Relaxed structures from a DFT study of P on Ta's site in Ta2O5 (C2/c)

They can include metastable forms and reference structures, such as a clean host or a free molecule. Learned potentials proposed many of the starting structures, and made any amorphous part.

A periodic cell (O120PTa47, charge -2), relaxed in r2SCAN:
168
Lattice="-12.8228 0 -0.0563 -3.7247 7.3006 -10.7666 -3.7247 -7.3006 -10.7666" pbc="T T T"
O -7.782 0.756 -20.303
O -10.562 -0.339 -19.548
O -13.095 0.26 -18.998
O -15.986 -0.316 -18.718
O -12.083 -2.093 -18.185
O -18.466 0.316 -17.936
Ta -16.712 1.183 -17.675
Ta -10.237 -1.187 -17.611
O -8.464 -0.483 -17.531
O -14.873 1.89 -17.453
Ta -6.682 -1.187 -17.42
Ta -13.125 1.241 -17.419
O -17.668 -2.109 -16.866
O -11.245 0.339 -16.861
O -17.681 2.792 -16.874
O -7.367 -2.708 -16.299
O -13.746 -0.299 -16.306
O -7.349 2.137 -16.322
O -10.248 -2.165 -16.04
O -16.621 0.283 -15.988
O -10.238 2.698 -16.022
O -12.753 -2.792 -15.486
O -12.741 2.076 -15.489
O -6.366 -0.377 -15.405
Ta -17.302 -1.192 -14.954
Ta -17.327 3.623 -14.957
Ta -10.907 -3.666 -14.91
Ta -10.923 1.176 -14.924
O -9.135 -4.371 -14.817
O -15.549 -1.972 -14.841
O -9.132 0.482 -14.835
O -15.553 2.929 -14.84
Ta -7.354 -3.648 -14.725
Ta -13.78 -1.257 -14.735
Ta -7.362 1.187 -14.732
Ta -13.779 3.648 -14.74
O -11.938 -0.359 -14.178
O -11.889 4.492 -14.196
O -5.534 -2.774 -14.147
O -5.517 2.082 -14.146
O -14.456 -4.633 -13.566
O -8.046 -2.155 -13.606
O -14.448 0.25 -13.622
O -8.019 2.701 -13.616
O -14.385 5.11 -13.642
O -17.337 -5.127 -13.362
O -17.351 4.6 -13.386
O -10.912 -2.704 -13.342
O -17.333 -0.282 -13.339
O -10.891 2.127 -13.349
O -7.033 -4.515 -12.784
O -13.441 -2.114 -12.783
O -7.025 0.363 -12.77
O -13.403 2.746 -12.818
O -7.017 5.217 -12.788
Ta -11.598 -6.067 -12.202
Ta -5.185 -3.584 -12.221
O -16.237 -2.878 -12.176
Ta -11.604 -1.213 -12.219
Ta -5.17 1.229 -12.202
O -16.216 1.936 -12.162
Ta -11.554 3.638 -12.233
O -9.784 4.365 -12.152
Ta -5.166 6.112 -12.206
Ta -8.046 -6.064 -12.06
O -9.821 -5.351 -12.147
O -9.822 -0.481 -12.144
Ta -14.436 1.235 -12.064
Ta -14.485 -3.662 -11.992
Ta -8.051 -1.182 -12.041
Ta -8.014 3.669 -12.044
Ta -14.432 6.102 -12.019
O -12.542 5.148 -11.554
O -6.197 -2.039 -11.467
O -12.611 0.339 -11.478
O -6.182 2.786 -11.462
O -12.641 -4.548 -11.432
O -15.129 4.52 -11.008
O -15.34 -5.012 -10.853
O -8.69 -2.681 -10.914
O -15.115 -0.267 -10.941
O -8.697 2.166 -10.921
O -8.694 7.044 -10.93
O -11.545 -2.145 -10.659
O -11.563 2.677 -10.653
O -11.533 -7.028 -10.645
O -5.273 -4.51 -10.638
O -5.178 0.293 -10.614
O -5.17 5.149 -10.631
O -13.973 6.747 -10.252
O -7.713 -5.202 -10.103
O -14.075 -2.762 -10.095
O -7.691 -0.334 -10.085
O -14.091 2.081 -10.117
O -7.682 4.526 -10.1
Ta -12.316 6.075 -9.566
Ta -5.903 -6.06 -9.53
P -15.44 -5.786 -9.462
Ta -12.249 -3.664 -9.501
Ta -5.848 -1.227 -9.517
Ta -12.254 1.203 -9.535
Ta -5.848 3.641 -9.519
O -10.472 5.342 -9.5
O -10.454 -4.352 -9.447
O -4.07 -1.924 -9.418
Ta -15.113 -1.223 -9.369
O -10.477 0.487 -9.434
O -4.073 2.928 -9.412
Ta -15.117 3.643 -9.393
Ta -8.748 6.064 -9.359
Ta -8.702 -3.647 -9.338
Ta -8.706 1.205 -9.349
O -6.856 -2.762 -8.764
O -13.286 -0.33 -8.789
O -6.864 2.096 -8.772
O -13.26 4.478 -8.802
O -13.057 -5.107 -8.627
O -3.046 -4.552 -8.343
O -9.368 -2.134 -8.234
O -2.967 0.27 -8.199
O -9.377 2.7 -8.227
O -2.93 5.158 -8.245
O -12.199 -2.61 -7.971
O -12.252 2.15 -7.957
O -5.874 -5.121 -7.943
O -5.848 -0.26 -7.945
O -5.842 4.596 -7.947
O -8.366 -4.508 -7.403
O -14.759 -2.11 -7.437
O -8.355 0.357 -7.399
O -14.771 2.777 -7.432
Ta -12.931 3.672 -6.859
Ta -6.509 -3.626 -6.814
Ta -12.912 -1.185 -6.848
Ta -6.517 1.237 -6.823
O -11.151 4.372 -6.762
Ta -2.939 -3.682 -6.684
O -4.724 -2.949 -6.721
Ta -9.376 -1.188 -6.652
O -11.144 -0.457 -6.723
O -4.741 1.948 -6.729
Ta -9.374 3.676 -6.662
Ta -2.962 1.246 -6.632
O -7.529 -2.074 -6.087
O -13.954 0.354 -6.111
O -7.535 2.78 -6.09
O -10.036 -2.703 -5.563
O -3.639 -0.265 -5.53
O -10.045 2.177 -5.53
O -12.931 -2.153 -5.278
O -6.519 0.273 -5.256
O -12.927 2.695 -5.288
O -2.635 -2.787 -4.728
O -9.028 -0.341 -4.71
O -2.621 2.091 -4.693
Ta -13.602 1.211 -4.164
O -5.411 -1.938 -4.057
Ta -7.192 -1.238 -4.13
O -11.827 0.499 -4.066
Ta -3.631 -1.248 -3.972
Ta -10.049 1.206 -3.959
O -1.799 -0.344 -3.383
O -8.212 2.1 -3.397
O -4.311 0.266 -2.857
O -7.192 -0.265 -2.568
O -9.689 0.339 -2.041
O -12.488 -0.508 -1.415
O -2.467 0.358 -0.711

A periodic cell (O120PTa47, charge -1, atomic moments summing to 0.7 μB), relaxed in r2SCAN:
168
Lattice="-12.8228 0 -0.0563 -3.7247 7.3006 -10.7666 -3.7247 -7.3006 -10.7666" pbc="T T T"
O -7.715 0.722 -20.225
O -10.552 -0.337 -19.555
O -13.082 0.269 -19.003
O -15.979 -0.308 -18.723
O -12.085 -2.086 -18.191
O -18.485 0.336 -18.028
Ta -16.713 1.19 -17.694
Ta -10.24 -1.186 -17.607
O -8.467 -0.482 -17.533
O -14.883 1.907 -17.498
Ta -6.68 -1.174 -17.438
Ta -13.129 1.253 -17.43
O -17.668 -2.097 -16.881
O -11.252 0.344 -16.863
O -17.678 2.793 -16.879
O -7.357 -2.698 -16.299
O -13.76 -0.281 -16.323
O -7.352 2.141 -16.324
O -10.244 -2.159 -16.037
O -16.643 0.287 -16.023
O -10.234 2.704 -16.029
O -12.751 -2.778 -15.49
O -12.742 2.087 -15.497
O -6.362 -0.366 -15.431
Ta -17.307 -1.193 -14.964
Ta -17.299 3.61 -14.956
Ta -10.902 -3.662 -14.912
Ta -10.929 1.186 -14.923
O -9.129 -4.362 -14.817
O -15.547 -1.955 -14.845
Ta -13.776 -1.239 -14.757
O -9.137 0.49 -14.835
O -15.535 2.923 -14.84
Ta -7.345 -3.645 -14.734
Ta -7.365 1.185 -14.731
Ta -13.766 3.668 -14.731
O -11.937 -0.355 -14.176
O -5.514 2.087 -14.154
O -11.888 4.506 -14.191
O -5.518 -2.772 -14.145
O -14.45 -4.634 -13.562
O -8.032 -2.155 -13.606
O -14.438 0.254 -13.628
O -8.017 2.703 -13.622
O -14.388 5.125 -13.629
O -17.326 -5.131 -13.369
O -17.328 -0.275 -13.355
O -10.897 2.141 -13.351
O -17.342 4.598 -13.394
O -10.915 -2.695 -13.344
O -7.017 -4.517 -12.776
O -13.443 -2.111 -12.791
O -7.016 0.36 -12.78
O -13.401 2.757 -12.816
O -7.013 5.217 -12.797
Ta -11.585 -6.068 -12.211
Ta -5.172 -3.604 -12.219
Ta -11.572 -1.198 -12.216
Ta -5.162 1.235 -12.207
O -16.209 1.94 -12.167
Ta -11.558 3.653 -12.227
O -9.785 4.37 -12.151
Ta -5.165 6.104 -12.214
Ta -8.039 -6.06 -12.055
O -9.807 -5.343 -12.142
O -16.209 -2.93 -12.143
O -9.802 -0.48 -12.131
Ta -14.429 1.239 -12.068
Ta -14.423 -3.622 -12.02
Ta -8.026 -1.188 -12.041
Ta -8.015 3.668 -12.047
Ta -14.439 6.126 -12.009
O -6.182 -2.058 -11.464
O -12.603 0.34 -11.484
O -6.18 2.787 -11.467
O -12.555 5.167 -11.536
O -12.632 -4.54 -11.446
O -15.124 4.542 -10.999
O -8.684 -2.692 -10.922
O -15.11 -0.269 -10.95
O -8.693 2.165 -10.927
O -8.685 7.05 -10.929
O -15.251 -5.087 -10.815
O -11.561 -2.157 -10.667
O -11.562 2.684 -10.655
O -11.534 -7.018 -10.649
O -5.22 -4.55 -10.638
O -5.171 0.287 -10.624
O -5.168 5.149 -10.635
O -13.998 6.812 -10.23
O -7.681 -5.206 -10.088
O -14.077 -2.769 -10.098
O -7.681 -0.337 -10.088
O -14.088 2.082 -10.122
O -7.684 4.528 -10.105
Ta -12.333 6.09 -9.572
Ta -5.909 -6.069 -9.528
Ta -12.251 -3.678 -9.498
Ta -5.838 -1.223 -9.515
Ta -12.251 1.205 -9.537
Ta -5.847 3.643 -9.521
O -10.484 5.36 -9.504
P -15.528 -5.69 -9.441
O -10.454 -4.358 -9.442
O -4.062 -1.93 -9.416
Ta -15.109 -1.219 -9.375
O -10.474 0.489 -9.439
Ta -8.701 1.204 -9.354
O -4.073 2.928 -9.419
Ta -15.118 3.641 -9.398
Ta -8.755 6.059 -9.362
Ta -8.703 -3.638 -9.339
O -6.851 -2.764 -8.77
O -13.277 -0.336 -8.792
O -6.861 2.096 -8.775
O -13.266 4.492 -8.807
O -13.138 -5.132 -8.689
O -2.998 -4.567 -8.325
O -9.365 -2.136 -8.239
O -2.961 0.271 -8.205
O -9.373 2.7 -8.232
O -2.942 5.149 -8.245
O -5.864 -5.125 -7.952
O -12.208 -2.636 -7.966
O -12.251 2.157 -7.963
O -5.84 -0.258 -7.944
O -5.847 4.6 -7.95
O -8.355 -4.502 -7.406
O -14.762 -2.108 -7.438
O -8.351 0.357 -7.402
O -14.767 2.78 -7.438
Ta -12.908 -1.184 -6.853
Ta -12.928 3.68 -6.866
Ta -6.519 -3.625 -6.818
Ta -6.512 1.243 -6.827
O -11.147 4.376 -6.766
O -4.714 -2.954 -6.746
Ta -9.372 -1.183 -6.656
O -11.141 -0.46 -6.734
O -4.736 1.951 -6.732
Ta -9.372 3.676 -6.667
Ta -2.936 -3.635 -6.607
Ta -2.958 1.251 -6.639
O -7.521 -2.073 -6.091
O -13.948 0.352 -6.118
O -7.53 2.786 -6.091
O -10.031 -2.694 -5.561
O -3.634 -0.264 -5.532
O -10.04 2.183 -5.529
O -12.933 -2.157 -5.284
O -6.514 0.278 -5.259
O -12.926 2.701 -5.295
O -2.638 -2.788 -4.749
O -9.02 -0.338 -4.717
O -2.616 2.091 -4.698
Ta -13.593 1.211 -4.175
O -5.403 -1.935 -4.065
Ta -7.183 -1.23 -4.136
O -11.818 0.499 -4.074
Ta -3.634 -1.222 -3.963
Ta -10.041 1.204 -3.964
O -1.794 -0.344 -3.39
O -8.206 2.104 -3.401
O -4.311 0.276 -2.859
O -7.177 -0.26 -2.57
O -9.679 0.345 -2.044
O -12.493 -0.495 -1.413
O -2.451 0.356 -0.707

A periodic cell (O120PTa47, charge +1, atomic moments summing to 0.8 μB), relaxed in r2SCAN:
168
Lattice="-12.8228 0 -0.0563 -3.7247 7.3006 -10.7666 -3.7247 -7.3006 -10.7666" pbc="T T T"
O -7.769 0.763 -20.258
O -10.55 -0.421 -19.512
O -13.063 0.236 -19.02
O -15.952 -0.341 -18.73
O -12.072 -2.108 -18.172
O -18.466 0.315 -18.029
Ta -16.743 1.204 -17.793
Ta -10.227 -1.246 -17.534
O -8.468 -0.506 -17.52
O -14.874 1.878 -17.523
Ta -6.676 -1.173 -17.423
Ta -13.136 1.234 -17.445
O -17.654 -2.103 -16.855
O -11.229 0.308 -16.86
O -17.686 2.79 -16.915
O -7.335 2.116 -16.361
O -7.342 -2.712 -16.266
O -13.74 -0.307 -16.345
O -10.204 -2.196 -15.969
O -16.6 0.337 -16.033
O -10.234 2.691 -16.028
O -12.733 -2.803 -15.473
O -12.738 2.058 -15.516
O -6.344 -0.378 -15.426
Ta -17.237 -1.098 -15.021
Ta -17.292 3.594 -14.979
Ta -10.912 -3.692 -14.874
Ta -10.897 1.169 -14.929
O -15.53 2.908 -14.86
O -9.125 -4.397 -14.774
O -15.523 -1.955 -14.848
Ta -13.755 -1.236 -14.765
O -9.113 0.476 -14.834
Ta -13.746 3.609 -14.771
Ta -7.369 -3.667 -14.72
Ta -7.344 1.187 -14.746
O -11.914 -0.368 -14.183
O -5.51 2.081 -14.168
O -11.907 4.499 -14.196
O -5.449 -2.784 -14.09
O -14.425 5.098 -13.666
O -14.427 -4.623 -13.589
O -7.977 -2.178 -13.582
O -14.42 0.26 -13.642
O -8.009 2.694 -13.634
O -17.306 -0.269 -13.359
O -10.901 2.133 -13.359
O -17.349 4.58 -13.408
O -17.307 -5.175 -13.305
O -10.913 -2.716 -13.318
O -13.418 -2.092 -12.799
O -6.995 0.345 -12.781
O -13.403 2.764 -12.827
O -7.011 5.21 -12.792
O -6.961 -4.531 -12.72
Ta -5.129 -3.533 -12.343
Ta -11.584 -6.085 -12.213
O -16.182 -2.933 -12.155
Ta -11.549 -1.174 -12.217
Ta -5.149 1.226 -12.206
O -16.199 1.951 -12.171
Ta -11.554 3.648 -12.241
O -9.778 4.357 -12.153
Ta -5.165 6.07 -12.214
Ta -8.009 -6.077 -12.06
O -9.808 -5.398 -12.087
Ta -14.362 -3.607 -12.055
O -9.769 -0.479 -12.145
Ta -14.425 1.238 -12.078
Ta -8.01 3.639 -12.051
Ta -14.448 6.084 -12.103
Ta -8.008 -1.185 -12.023
O -12.618 -4.529 -11.468
O -12.589 0.349 -11.483
O -6.174 2.777 -11.468
O -12.565 5.166 -11.531
O -6.146 -2.124 -11.422
O -15.1 -0.261 -10.956
O -15.199 -5.095 -10.853
O -8.668 -2.694 -10.921
O -8.684 2.151 -10.923
O -15.086 4.652 -10.905
O -8.64 7.048 -10.884
O -11.54 -2.14 -10.674
O -11.559 2.694 -10.656
O -11.688 -7.045 -10.625
O -5.164 0.274 -10.627
O -5.165 5.145 -10.622
O -4.802 -4.504 -10.437
O -14.031 6.825 -10.178
O -7.591 -5.168 -10.098
O -14.062 -2.757 -10.116
O -7.662 -0.35 -10.086
O -14.087 2.096 -10.125
O -7.668 4.506 -10.095
P -3.487 -5.131 -9.793
Ta -6.032 -6.188 -9.473
O -10.439 -4.351 -9.455
Ta -12.239 -3.654 -9.508
Ta -5.814 -1.22 -9.493
Ta -12.238 1.221 -9.538
Ta -5.849 3.628 -9.508
O -10.458 5.28 -9.505
Ta -12.246 5.991 -9.534
O -4.036 -1.908 -9.405
Ta -15.082 -1.2 -9.376
O -10.467 0.491 -9.436
O -4.064 2.915 -9.435
Ta -15.125 3.615 -9.353
Ta -8.707 -3.602 -9.318
Ta -8.691 1.193 -9.345
Ta -8.734 6.017 -9.344
O -6.829 -2.769 -8.753
O -13.267 -0.325 -8.786
O -6.849 2.079 -8.764
O -13.264 4.495 -8.787
O -13.102 -5.129 -8.712
O -3.113 -4.458 -8.464
O -9.357 -2.12 -8.244
O -2.944 0.281 -8.191
O -9.357 2.69 -8.225
O -2.947 5.122 -8.207
O -12.195 -2.626 -7.973
O -12.252 2.166 -7.956
O -5.897 -5.178 -7.939
O -5.821 -0.261 -7.921
O -5.843 4.565 -7.925
O -8.359 -4.513 -7.416
O -14.752 -2.119 -7.446
O -8.338 0.347 -7.393
O -14.758 2.783 -7.425
Ta -6.522 -3.638 -6.821
Ta -12.902 -1.182 -6.848
Ta -6.498 1.236 -6.809
Ta -12.918 3.659 -6.816
O -11.137 4.359 -6.754
O -4.717 -2.971 -6.743
O -11.132 -0.462 -6.718
O -4.725 1.95 -6.707
Ta -9.363 3.652 -6.653
Ta -2.94 -3.644 -6.641
Ta -9.365 -1.178 -6.638
Ta -2.951 1.239 -6.618
O -7.518 -2.087 -6.08
O -13.941 0.349 -6.095
O -7.524 2.77 -6.065
O -10.023 -2.715 -5.573
O -3.635 -0.267 -5.519
O -10.04 2.156 -5.53
O -12.936 -2.167 -5.289
O -6.515 0.269 -5.238
O -12.913 2.689 -5.25
O -2.653 -2.803 -4.787
O -9.021 -0.353 -4.708
O -2.596 2.089 -4.663
O -5.401 -1.948 -4.054
Ta -7.175 -1.243 -4.13
O -11.821 0.476 -4.06
Ta -13.597 1.191 -4.142
Ta -3.627 -1.253 -3.967
Ta -10.055 1.186 -3.968
O -1.804 -0.358 -3.383
O -8.203 2.062 -3.363
O -4.305 0.267 -2.851
O -7.188 -0.289 -2.543
O -9.703 0.332 -2.026
O -12.5 -0.517 -1.441
O -2.428 0.374 -0.683

A periodic cell (O50PTa19, charge +2), relaxed in r2SCAN:
70
Lattice="6.4114 -7.3006 0.0282 -7.7548 -2.4335 5.341 -5.068 -7.3006 -5.3974" pbc="T T T"
Ta -0.828 -13.353 -4.144
O -5.408 -6.788 -4.076
Ta -3.584 -10.871 -3.97
O -4.446 -5.844 -3.483
O -1.788 -14.935 -3.373
O -1.768 -10.03 -3.367
O -4.285 -9.435 -2.849
O -0.777 -12.424 -2.557
O -7.159 -9.991 -2.554
O -0.783 -7.508 -2.588
O -3.248 -11.775 -2.003
O 3.095 -9.498 -2.013
O -3.197 -7.034 -1.705
Ta -1.409 -10.89 -1.452
Ta -7.818 -8.444 -1.482
O 0.414 -10.298 -1.405
O 0.296 -5.367 -1.371
Ta -4.299 -13.232 -1.261
O -6.094 -12.642 -1.35
Ta -4.29 -8.503 -1.251
O -6.058 -7.766 -1.345
Ta -1.518 -6.167 -1.335
Ta 2.043 -6.036 -1.242
Ta 2.169 -10.819 -0.904
O -2.431 -14.206 -0.717
O -8.91 -11.756 -0.709
O 3.961 -6.976 -0.651
O -2.476 -4.519 -0.691
O -2.414 -9.408 -0.642
O -4.855 -14.949 -0.301
O -4.948 -5.205 -0.221
O -4.957 -10.03 -0.147
O 1.447 -7.569 -0.133
O 1.459 -2.616 -0.134
O -7.869 -14.275 0.134
O -7.88 -9.424 0.102
O -1.408 -11.857 0.161
O -1.485 -2.2 0.158
O -1.366 -7.024 0.263
O -3.972 -12.523 0.649
O -10.459 -9.842 0.632
O 2.449 -5.177 0.682
O -4.005 -2.763 0.733
O -3.954 -7.697 0.762
P -10.888 -8.391 0.933
Ta -8.453 -10.934 1.199
Ta -8.479 -6.019 1.16
O -6.753 -11.687 1.336
Ta -2.117 -8.561 1.316
O -6.758 -6.826 1.313
Ta -2.004 -3.703 1.322
Ta -4.969 -10.94 1.443
O -0.328 -9.251 1.396
Ta -4.968 -6.146 1.398
O -0.267 -4.39 1.39
Ta 1.368 -8.377 1.527
O -9.81 -7.647 1.804
O -3.135 -10.124 2.026
O -3.135 -5.199 1.986
O -5.646 -9.475 2.539
O 0.735 -6.905 2.528
O -5.654 -4.581 2.459
O -8.575 -5.193 2.793
O -2.134 -7.572 2.875
O -4.63 -2.047 3.338
O -4.651 -6.922 3.364
Ta -2.818 -6.058 3.942
Ta -2.787 -10.946 3.956
O -1.034 -10.255 4.003
Ta -5.644 -3.613 3.997

A periodic cell (O120PTa47, charge +2), relaxed in r2SCAN:
168
Lattice="-12.8228 0 -0.0563 -3.7247 7.3006 -10.7666 -3.7247 -7.3006 -10.7666" pbc="T T T"
O -17.906 -0.113 -20.885
O -7.766 0.47 -20.183
O -10.563 -0.344 -19.553
O -13.072 0.285 -19.028
O -15.975 -0.207 -18.782
O -12.063 -2.071 -18.179
O -18.389 0.253 -17.906
Ta -10.217 -1.177 -17.579
O -14.891 1.931 -17.575
O -8.448 -0.48 -17.481
Ta -16.713 1.14 -17.539
Ta -13.136 1.257 -17.461
Ta -6.677 -1.21 -17.387
O -11.238 0.36 -16.854
O -17.685 2.78 -16.904
O -17.639 -2.115 -16.825
O -7.324 2.106 -16.361
O -7.339 -2.723 -16.267
O -13.758 -0.257 -16.347
O -10.221 -2.152 -16.014
O -10.218 2.732 -16.032
O -16.558 0.285 -15.945
O -12.738 -2.761 -15.496
O -12.731 2.096 -15.512
O -6.324 -0.38 -15.379
Ta -10.895 -3.649 -14.916
Ta -17.316 -1.261 -14.891
Ta -10.886 1.224 -14.934
Ta -17.208 3.596 -14.893
O -9.128 -4.371 -14.803
O -15.524 -1.95 -14.818
Ta -13.767 -1.214 -14.778
O -9.116 0.508 -14.818
O -15.477 2.895 -14.821
Ta -13.693 3.642 -14.771
Ta -7.347 -3.684 -14.712
Ta -7.335 1.18 -14.727
O -11.904 -0.328 -14.172
O -5.486 2.094 -14.166
O -11.928 4.549 -14.172
O -5.495 -2.804 -14.114
O -14.415 -4.563 -13.692
O -14.462 5.153 -13.68
O -8.004 -2.167 -13.601
O -14.406 0.287 -13.645
O -7.989 2.719 -13.639
O -17.314 -5.148 -13.36
O -10.917 2.195 -13.359
O -17.307 4.6 -13.367
O -10.905 -2.682 -13.336
O -17.317 -0.283 -13.326
O -13.4 -2.061 -12.822
O -7.002 0.367 -12.783
O -13.411 2.812 -12.804
O -7.015 5.248 -12.787
O -6.995 -4.516 -12.745
Ta -11.568 -6.058 -12.262
Ta -11.538 -1.128 -12.285
Ta -5.155 -3.64 -12.184
O -16.194 -2.948 -12.158
Ta -5.157 1.244 -12.188
O -16.206 1.962 -12.175
Ta -11.573 3.684 -12.218
Ta -5.171 6.119 -12.197
O -9.804 -5.324 -12.106
Ta -14.4 -3.575 -12.135
O -9.777 -0.464 -12.142
Ta -14.43 1.257 -12.076
Ta -8.014 3.667 -12.057
O -9.794 4.38 -12.137
Ta -14.452 6.108 -12.136
Ta -8.04 -6.011 -11.977
Ta -7.994 -1.194 -12.041
O -12.56 -4.483 -11.523
O -6.175 -2.083 -11.459
O -12.583 0.365 -11.501
O -6.173 2.802 -11.471
O -12.61 5.264 -11.467
O -14.977 -5.241 -11.093
O -15.102 -0.252 -10.965
O -8.699 -2.687 -10.924
O -8.683 2.173 -10.944
O -15.077 4.679 -10.93
O -8.688 7.044 -10.926
O -11.616 -7.011 -10.673
O -11.566 -2.095 -10.654
O -11.576 2.722 -10.654
O -5.139 -4.589 -10.601
O -5.165 0.292 -10.614
O -5.161 5.166 -10.624
O -14.111 -2.787 -10.177
O -7.68 -5.193 -10.084
O -7.673 -0.336 -10.096
O -14.083 2.109 -10.131
O -7.667 4.532 -10.106
P -14.602 -5.967 -9.832
Ta -12.216 -3.559 -9.65
Ta -5.866 -6.071 -9.518
O -10.491 -4.363 -9.463
Ta -5.839 -1.218 -9.513
O -10.472 0.516 -9.454
Ta -12.256 1.209 -9.543
Ta -5.824 3.648 -9.511
Ta -12.177 6.062 -9.546
O -4.069 -1.948 -9.449
Ta -15.128 -1.229 -9.406
Ta -8.695 1.218 -9.366
O -4.043 2.953 -9.438
Ta -15.096 3.669 -9.38
O -10.452 5.361 -9.425
Ta -8.717 -3.626 -9.342
Ta -8.65 6.076 -9.349
O -13.541 -5.218 -8.974
O -3.092 -5.862 -8.859
O -6.86 -2.774 -8.782
O -13.267 -0.367 -8.801
O -6.842 2.099 -8.781
O -13.246 4.564 -8.797
O -9.348 2.724 -8.255
O -9.378 -2.142 -8.246
O -2.943 0.247 -8.208
O -2.932 5.141 -8.2
O -12.302 -2.754 -7.995
O -12.251 2.172 -7.979
O -5.82 -5.143 -7.944
O -5.837 -0.268 -7.936
O -5.834 4.615 -7.946
O -14.806 -2.195 -7.496
O -8.332 -4.504 -7.415
O -8.348 0.361 -7.415
O -14.749 2.781 -7.445
Ta -12.921 -1.217 -6.88
Ta -6.518 -3.626 -6.847
O -4.672 -3.01 -6.816
O -11.16 -0.523 -6.765
Ta -6.497 1.258 -6.841
Ta -12.91 3.681 -6.848
O -11.135 4.384 -6.762
Ta -9.356 -1.169 -6.67
O -4.714 1.941 -6.743
Ta -9.354 3.683 -6.68
Ta -2.937 1.242 -6.649
Ta -2.92 -3.511 -6.327
O -7.51 -2.075 -6.107
O -13.935 0.311 -6.128
O -7.513 2.798 -6.091
O -10.015 -2.699 -5.571
O -10.021 2.163 -5.585
O -3.62 -0.27 -5.526
O -12.975 -2.209 -5.309
O -6.505 0.288 -5.266
O -12.906 2.682 -5.294
O -2.668 -2.762 -4.652
O -9.012 -0.339 -4.741
O -2.598 2.075 -4.699
Ta -7.171 -1.208 -4.164
Ta -13.574 1.205 -4.172
O -5.402 -1.928 -4.06
O -11.801 0.488 -4.089
Ta -10.037 1.219 -4.006
Ta -3.69 -1.079 -3.872
O -1.8 -0.337 -3.377
O -8.185 2.094 -3.413
O -4.358 0.368 -2.846
O -7.158 -0.258 -2.58
O -9.684 0.354 -2.064
O -12.497 -0.479 -1.437
O -2.462 0.363 -0.692

A periodic cell (O50PTa19, charge +2), relaxed in HSE06:
70
Lattice="6.4114 -7.3006 0.0282 -7.7548 -2.4335 5.341 -5.068 -7.3006 -5.3974" pbc="T T T"
Ta -0.789 -13.344 -4.157
O 1.18 -13.834 -4.126
Ta -3.583 -10.896 -3.956
O -1.762 -14.918 -3.359
O -1.773 -10.045 -3.362
O -3.34 -5.148 -3.368
O -4.28 -9.471 -2.833
O -0.777 -12.434 -2.579
O -7.203 -9.998 -2.57
O -0.818 -7.548 -2.583
O -3.257 -11.81 -2.001
O 3.111 -9.516 -2.006
O -3.241 -7.062 -1.714
Ta -1.419 -10.895 -1.466
Ta -7.861 -8.469 -1.479
O -6.105 -12.643 -1.372
O 0.416 -10.354 -1.411
O -6.093 -7.824 -1.358
Ta -1.534 -6.19 -1.353
Ta -4.306 -8.521 -1.252
O 0.298 -5.435 -1.342
Ta -4.315 -13.27 -1.245
Ta 2.054 -6.055 -1.226
Ta 2.181 -10.852 -0.924
O -2.513 -14.255 -0.679
O -8.929 -11.752 -0.694
O -2.421 -9.425 -0.642
O 3.982 -6.978 -0.642
O -2.477 -4.543 -0.642
O -5.118 -14.963 -0.412
O -4.943 -5.218 -0.2
O -4.95 -10.041 -0.113
O 1.471 -7.577 -0.114
O 1.469 -2.649 -0.113
O -7.911 -14.256 0.108
O -1.427 -11.868 0.125
O -7.953 -9.444 0.103
O -1.499 -2.212 0.155
O -1.411 -7.045 0.254
O -3.985 -12.549 0.648
O -10.658 -9.787 0.603
O 2.49 -5.207 0.703
O -4.019 -2.774 0.694
P -11.569 -8.575 0.76
O -3.978 -7.707 0.755
Ta -8.444 -10.95 1.204
Ta -8.483 -5.997 1.161
O -6.758 -11.672 1.345
Ta -2.126 -8.556 1.306
O -6.769 -6.813 1.303
Ta -2.014 -3.708 1.311
O -0.335 -9.22 1.399
Ta -4.975 -6.158 1.402
O -0.277 -4.378 1.387
Ta -4.954 -10.943 1.46
Ta 1.37 -8.381 1.534
O -3.148 -10.12 2.036
O -9.658 -7.576 2.042
O -3.152 -5.198 1.999
O 0.762 -6.914 2.532
O -5.664 -4.6 2.48
O -5.641 -9.502 2.571
O -8.536 -5.129 2.764
O -2.166 -7.569 2.856
O -4.646 -2.074 3.317
O -4.668 -6.936 3.356
Ta -2.819 -6.054 3.913
Ta -2.793 -10.962 3.961
O -1.04 -10.285 4.022
Ta -5.646 -3.644 4.006
